Relaxed crystal structures

CuAuI2 (P21/m), relaxed in r2SCAN+rVV10:
{"group": "P2_1/m", "cell": {"a": 7.411, "b": 4.16, "c": 7.405, "beta": 88.84}, "sites": [["Au", "2e", 0.1003, 0.25, 0.5796], ["Cu", "2e", 0.5882, 0.75, 0.5978], ["I", "2e", 0.0993, 0.25, 0.2042], ["I", "2e", 0.5695, 0.75, 0.2416]]}

CuAuI2 (Ibam), relaxed in r2SCAN+rVV10:
{"group": "Ibam", "cell": {"a": 7.244, "b": 11.682, "c": 5.747}, "sites": [["Cu", "4a", 0, 0, 0.25], ["Au", "4d", 0.5, 0, 0], ["I", "8j", 0.2111, 0.1349, 0]]}

CuAuI2 (Cmme), relaxed in r2SCAN+rVV10:
{"group": "Cmme", "cell": {"a": 6.071, "b": 5.656, "c": 13.504}, "sites": [["Cu", "4a", 0.25, 0, 0], ["Au", "4d", 0, 0, 0.5], ["I", "4g", 0, 0.25, 0.1219], ["I", "4g", 0, 0.25, 0.6654]]}

CuAuI2 (Cmme), relaxed in r2SCAN:
{"group": "Cmme", "cell": {"a": 6.258, "b": 5.675, "c": 14.024}, "sites": [["Cu", "4a", 0.25, 0, 0], ["Au", "4d", 0, 0, 0.5], ["I", "4g", 0, 0.25, 0.1156], ["I", "4g", 0, 0.25, 0.6589]]}

CuAuI2 (C2/m), relaxed in r2SCAN+rVV10:
{"group": "C2/m", "cell": {"a": 5.666, "b": 6.089, "c": 13.461, "beta": 91.14}, "sites": [["Cu", "4g", 0, 0.2165, 0], ["Au", "2c", 0, 0, 0.5], ["Au", "2d", 0, 0.5, 0.5], ["I", "4i", 0.7284, 0, 0.1211], ["I", "4i", 0.7578, 0, 0.6657]]}
